Relaxed crystal structures

GeNb2O5 (Pmmm), relaxed in r2SCAN:
{"group": "Pmmm", "cell": {"a": 3.041, "b": 3.853, "c": 8.521}, "sites": [["Ge", "1a", 0, 0, 0], ["Nb", "2t", 0.5, 0.5, 0.3266], ["O", "1g", 0, 0.5, 0.5], ["O", "2r", 0, 0.5, 0.1652], ["O", "2s", 0.5, 0, 0.324]]}

GeNb2O5 (P21/c), relaxed in r2SCAN:
{"group": "P2_1/c", "cell": {"a": 15.319, "b": 4.813, "c": 5.651, "beta": 87.58}, "sites": [["Nb", "4e", 0.0901, -0.0228, 0.825], ["Nb", "4e", 0.2457, 0.0234, 0.5859], ["Ge", "4e", 0.4127, 0.9599, 0.2414], ["O", "4e", 0.0312, 0.7002, 0.6457], ["O", "4e", 0.1267, 0.2704, 0.0586], ["O", "4e", 0.2068, 0.7313, 0.3541], ["O", "4e", 0.3047, 0.3104, 0.7646], ["O", "4e", 0.3651, 0.6936, 0.0373]]}

GeNb2O5 (P-1), relaxed in r2SCAN:
{"group": "P-1", "cell": {"a": 3.853, "b": 3.977, "c": 79.035, "alpha": 88.49, "beta": 89.29, "gamma": 89.96}, "sites": [["Nb", "2i", 0.2457, 0.0603, 0.0168], ["Nb", "2i", 0.2325, 0.0353, 0.0646], ["Nb", "2i", 0.724, 0.8795, 0.0982], ["Nb", "2i", 0.711, 0.8544, 0.1461], ["Nb", "2i", 0.2025, 0.975, 0.1796], ["Nb", "2i", 0.1899, 0.95, 0.2275], ["Nb", "2i", 0.6815, 0.7942, 0.261], ["Nb", "2i", 0.6697, 0.7688, 0.3089], ["Nb", "2i", 0.1608, 0.8893, 0.3424], ["Nb", "2i", 0.0521, 0.8723, 0.3899], ["O", "2i", 0.2392, 0.9912, 0.0407], ["O", "2i", 0.2458, 0.5069, 0.0164], ["O", "2i", 0.2322, 0.4814, 0.0651], ["O", "2i", 0.7473, 0.0016, 0.0107], ["O", "2i", 0.731, 0.9702, 0.0707], ["O", "2i", 0.7175, 0.9236, 0.1221], ["O", "2i", 0.7243, 0.4334, 0.0978], ["O", "2i", 0.7109, 0.4078, 0.1465], ["O", "2i", 0.2256, 0.9446, 0.0921], ["O", "2i", 0.2094, 0.9131, 0.1521], ["O", "2i", 0.1962, 0.9059, 0.2036], ["O", "2i", 0.2025, 0.4216, 0.1792], ["O", "2i", 0.1897, 0.3961, 0.2279], ["O", "2i", 0.704, 0.9163, 0.1735], ["O", "2i", 0.6884, 0.8849, 0.2336], ["O", "2i", 0.6755, 0.8382, 0.285], ["O", "2i", 0.6816, 0.3481, 0.2606], ["O", "2i", 0.6698, 0.3223, 0.3093], ["O", "2i", 0.183, 0.8593, 0.255], ["O", "2i", 0.1682, 0.8276, 0.315], ["O", "2i", 0.1509, 0.82, 0.3664], ["O", "2i", 0.1628, 0.3363, 0.3421], ["O", "2i", 0.0631, 0.3199, 0.3918], ["O", "2i", 0.663, 0.8305, 0.3364], ["O", "2i", 0.573, 0.8064, 0.3965], ["Ge", "2i", 0.3606, 0.782, 0.4198], ["Ge", "2i", 0.5333, 0.2746, 0.4356], ["Ge", "2i", 0.0264, 0.2742, 0.4544], ["Ge", "2i", 0.0044, 0.7649, 0.4725], ["Ge", "2i", 0.5001, 0.7547, 0.491]]}

GeNb2O5 (P-1), no spin, relaxed in r2SCAN:
{"group": "P-1", "cell": {"a": 3.865, "b": 3.972, "c": 31.744, "alpha": 90.16, "beta": 91.62, "gamma": 90.08}, "sites": [["Nb", "2i", 0.2597, 0.0693, 0.0416], ["Nb", "2i", 0.2872, 0.0722, 0.1608], ["Nb", "2i", 0.8061, 0.9374, 0.244], ["Nb", "2i", 0.7375, 0.9333, 0.3623], ["O", "2i", 0.2733, 0.0144, 0.1012], ["O", "2i", 0.8159, -0.0047, 0.3036], ["O", "2i", 0.2596, 0.5163, 0.0405], ["O", "2i", 0.2878, 0.5192, 0.1619], ["O", "2i", 0.8078, 0.49, 0.2432], ["O", "2i", 0.7516, 0.484, 0.3671], ["O", "2i", 0.7562, 0.0081, 0.0267], ["O", "2i", 0.7907, 0.0116, 0.1758], ["O", "2i", 0.3032, -0.0019, 0.2291], ["O", "2i", 0.265, -0.0052, 0.3785], ["Ge", "2i", 0.0727, 0.01, 0.4365], ["Ge", "2i", 0.2467, 0.51, 0.4763]]}

GeNb2O5 (P-1), relaxed in r2SCAN:
{"group": "P-1", "cell": {"a": 3.876, "b": 3.905, "c": 77.367, "alpha": 90.23, "beta": 89.96, "gamma": 89.99}, "sites": [["Nb", "2i", 0.047, 0.2509, 0.0169], ["Nb", "2i", -0.0045, 0.2853, 0.066], ["Nb", "2i", 0.4953, 0.2456, 0.1004], ["Nb", "2i", 0.4941, 0.7533, 0.1345], ["Nb", "2i", 0.4938, 0.6944, 0.1835], ["Nb", "2i", -0.0067, 0.8107, 0.2176], ["Nb", "2i", -0.0065, 0.7514, 0.2666], ["Nb", "2i", 0.992, 0.2611, 0.3008], ["Nb", "2i", 0.4917, 0.2062, 0.3354], ["Nb", "2i", 0.5011, 0.1913, 0.3849], ["O", "2i", 0.008, 0.7508, 0.0107], ["O", "2i", 0.5146, 0.2505, 0.0175], ["O", "2i", 0.006, 0.2594, 0.0419], ["O", "2i", 0.4953, 0.2622, 0.0738], ["O", "2i", -0.0057, 0.763, 0.0671], ["O", "2i", -0.0048, 0.2541, 0.0951], ["O", "2i", 0.4948, 0.7517, 0.1054], ["O", "2i", 0.4945, 0.2528, 0.1267], ["O", "2i", -0.0057, 0.7557, 0.1333], ["O", "2i", 0.494, 0.7411, 0.1586], ["O", "2i", -0.0063, 0.7437, 0.1898], ["O", "2i", 0.4938, 0.2342, 0.183], ["O", "2i", 0.4934, 0.7615, 0.2112], ["O", "2i", -0.0067, 0.2709, 0.2179], ["O", "2i", -0.0069, 0.7642, 0.2423], ["O", "2i", -0.0073, 0.252, 0.2742], ["O", "2i", 0.4928, 0.7493, 0.2675], ["O", "2i", -0.0078, 0.753, 0.2955], ["O", "2i", 0.492, 0.2495, 0.3055], ["O", "2i", -0.0083, 0.2397, 0.3271], ["O", "2i", 0.4914, 0.7368, 0.3331], ["O", "2i", 0.4931, 0.2356, 0.359], ["O", "2i", 0.0018, 0.2267, 0.3925], ["O", "2i", 0.5052, 0.727, 0.3833], ["O", "2i", 0.5012, 0.2409, 0.4111], ["Ge", "2i", 0.0005, 0.2491, 0.4169], ["Ge", "2i", 0.001, 0.7506, 0.4348], ["Ge", "2i", 0.5007, 0.7457, 0.4533], ["Ge", "2i", 0.5003, 0.2472, 0.4719], ["Ge", "2i", 0.0001, 0.2492, 0.4907]]}

GeNb2O5 (P1), relaxed in r2SCAN:
{"group": "P1", "cell": {"a": 3.841, "b": 3.967, "c": 78.244, "alpha": 90.13, "beta": 91.7, "gamma": 89.97}, "sites": [["Nb", "1a", 0, 0.04, 0], ["Nb", "1a", 0.5211, 0.9297, 0.0348], ["Nb", "1a", 0.5415, 0.4484, 0.0682], ["Nb", "1a", 0.5707, 0.5203, 0.1166], ["Nb", "1a", 0.0913, 0.3865, 0.1507], ["Nb", "1a", 0.1206, 0.3864, 0.199], ["Nb", "1a", 0.6412, 0.5234, 0.2331], ["Nb", "1a", 0.6706, 0.5278, 0.2815], ["Nb", "1a", 0.1912, 0.3938, 0.3155], ["Nb", "1a", 0.2205, 0.3937, 0.3639], ["Nb", "1a", 0.7412, 0.5306, 0.398], ["Nb", "1a", 0.7705, 0.5348, 0.4464], ["Nb", "1a", 0.2912, 0.4009, 0.4804], ["Nb", "1a", 0.3206, 0.4008, 0.5288], ["Nb", "1a", 0.8412, 0.5377, 0.5629], ["Nb", "1a", 0.8705, 0.5419, 0.6113], ["Nb", "1a", 0.3912, 0.408, 0.6453], ["Nb", "1a", 0.4204, 0.4081, 0.6937], ["Nb", "1a", 0.9412, 0.545, 0.7278], ["Nb", "1a", 0.86, 0.5546, 0.7758], ["O", "1a", 0.5059, 0.9897, 0.0097], ["O", "1a", -0.0004, 0.4929, -0.0006], ["O", "1a", 0.018, 0.9525, 0.0296], ["O", "1a", 0.5242, 0.4503, 0.0398], ["O", "1a", 0.5371, 0.9497, 0.0611], ["O", "1a", 0.0407, 0.449, 0.0669], ["O", "1a", 0.5559, 0.461, 0.0922], ["O", "1a", 0.0744, 0.4599, 0.1227], ["O", "1a", 0.5704, 0.9688, 0.1163], ["O", "1a", 0.5874, 0.4467, 0.1441], ["O", "1a", 0.091, 0.938, 0.15], ["O", "1a", 0.1058, 0.4417, 0.1747], ["O", "1a", 0.6243, 0.448, 0.2051], ["O", "1a", 0.1208, 0.9387, 0.1992], ["O", "1a", 0.1374, 0.4619, 0.2267], ["O", "1a", 0.6408, 0.9715, 0.2324], ["O", "1a", 0.6559, 0.4705, 0.2572], ["O", "1a", 0.1742, 0.4666, 0.2875], ["O", "1a", 0.6707, 0.9755, 0.2817], ["O", "1a", 0.6874, 0.4548, 0.3092], ["O", "1a", 0.1909, 0.9457, 0.3149], ["O", "1a", 0.2058, 0.449, 0.3396], ["O", "1a", 0.7242, 0.4554, 0.37], ["O", "1a", 0.2208, 0.9461, 0.3642], ["O", "1a", 0.2373, 0.469, 0.3916], ["O", "1a", 0.7407, 0.9787, 0.3974], ["O", "1a", 0.7558, 0.4775, 0.4221], ["O", "1a", 0.2742, 0.4737, 0.4524], ["O", "1a", 0.7706, 0.9825, 0.4466], ["O", "1a", 0.7873, 0.4619, 0.4741], ["O", "1a", 0.2909, 0.9528, 0.4798], ["O", "1a", 0.3058, 0.4561, 0.5045], ["O", "1a", 0.8243, 0.4625, 0.5349], ["O", "1a", 0.3208, 0.9532, 0.5291], ["O", "1a", 0.3374, 0.4761, 0.5565], ["O", "1a", 0.8408, 0.9858, 0.5623], ["O", "1a", 0.8558, 0.4846, 0.587], ["O", "1a", 0.3742, 0.4808, 0.6173], ["O", "1a", 0.8706, -0.0104, 0.6115], ["O", "1a", 0.8873, 0.469, 0.639], ["O", "1a", 0.3909, 0.9599, 0.6447], ["O", "1a", 0.4057, 0.4632, 0.6694], ["O", "1a", 0.9241, 0.4699, 0.6998], ["O", "1a", 0.4206, 0.9605, 0.694], ["O", "1a", 0.4373, 0.4833, 0.7214], ["O", "1a", 0.9414, 0.9933, 0.7271], ["O", "1a", 0.9517, 0.4922, 0.7518], ["O", "1a", 0.3628, 0.5053, 0.7834], ["O", "1a", 0.8287, 0.0044, 0.7749], ["O", "1a", 0.8794, 0.4918, 0.8019], ["Ge", "1a", 0.3824, 0.4812, 0.8077], ["Ge", "1a", 0.3941, 0.9819, 0.8251], ["Ge", "1a", 0.9053, 0.9909, 0.8436], ["Ge", "1a", 0.9163, 0.4917, 0.8618], ["Ge", "1a", 0.4276, 0.4917, 0.8806], ["Ge", "1a", 0.4387, 0.9924, 0.8988], ["Ge", "1a", 0.9501, 0.9945, 0.9177], ["Ge", "1a", 0.9611, 0.495, 0.9358], ["Ge", "1a", 0.4727, 0.4928, 0.9549], ["Ge", "1a", 0.4836, 0.992, 0.9729]]}

GeNb2O5 (P-1), relaxed in r2SCAN:
{"group": "P-1", "cell": {"a": 7.619, "b": 8.495, "c": 6.083, "alpha": 89.24, "beta": 101.87, "gamma": 104.16}, "sites": [["Nb", "2i", 0.2857, 0.6963, 0.4383], ["Nb", "2i", 0.2886, 0.7071, 0.9753], ["Nb", "2i", 0.0867, 0.4039, 0.6319], ["Nb", "2i", 0.1166, 0.8929, 0.1488], ["Ge", "2i", 0.2948, 0.0752, 0.6945], ["Ge", "2i", 0.3019, 0.3305, 0.186], ["O", "2i", 0.117, 0.1521, 0.123], ["O", "2i", 0.0773, 0.6313, 0.135], ["O", "2i", 0.2934, 0.4575, 0.9539], ["O", "2i", 0.296, 0.9529, 0.9323], ["O", "2i", 0.1012, 0.1556, 0.6586], ["O", "2i", 0.1069, 0.661, 0.6748], ["O", "2i", 0.2913, 0.4426, 0.4234], ["O", "2i", 0.2928, 0.9513, 0.4653], ["O", "2i", 0.5105, 0.2675, 0.243], ["O", "2i", 0.4939, 0.2388, 0.7469]]}

GeNb2O5 (P-1), relaxed in r2SCAN:
{"group": "P-1", "cell": {"a": 3.851, "b": 3.937, "c": 47.836, "alpha": 91.95, "beta": 92.46, "gamma": 89.99}, "sites": [["Ge", "2i", 0.0307, 0.2562, 0.0149], ["Ge", "2i", 0.3323, 0.78, 0.0723], ["Ge", "2i", 0.4545, 0.7307, 0.9528], ["Nb", "2i", 0.0917, 0.8708, 0.2032], ["Nb", "2i", 0.1213, 0.3837, 0.258], ["Nb", "2i", 0.1636, 0.3519, 0.3374], ["Nb", "2i", 0.2648, 0.5752, 0.5278], ["Nb", "2i", 0.3068, 0.4986, 0.607], ["Nb", "2i", 0.4389, 0.2291, 0.853], ["O", "2i", 0.0695, 0.8218, 0.1603], ["O", "2i", 0.0963, 0.3621, 0.2113], ["O", "2i", 0.1149, 0.8784, 0.2459], ["O", "2i", 0.1422, 0.3891, 0.2972], ["O", "2i", 0.1633, 0.8979, 0.3367], ["O", "2i", 0.1876, 0.4407, 0.3825], ["O", "2i", 0.2406, 0.486, 0.4823], ["O", "2i", 0.2645, 0.0277, 0.5272], ["O", "2i", 0.2859, 0.5367, 0.5675], ["O", "2i", 0.3073, 0.0458, 0.608], ["O", "2i", 0.331, 0.5877, 0.6526], ["O", "2i", 0.3797, 0.6168, 0.7439], ["O", "2i", 0.4123, 0.1503, 0.8048], ["O", "2i", 0.4321, 0.688, 0.8496], ["O", "2i", 0.475, 0.2074, 0.8909]]}
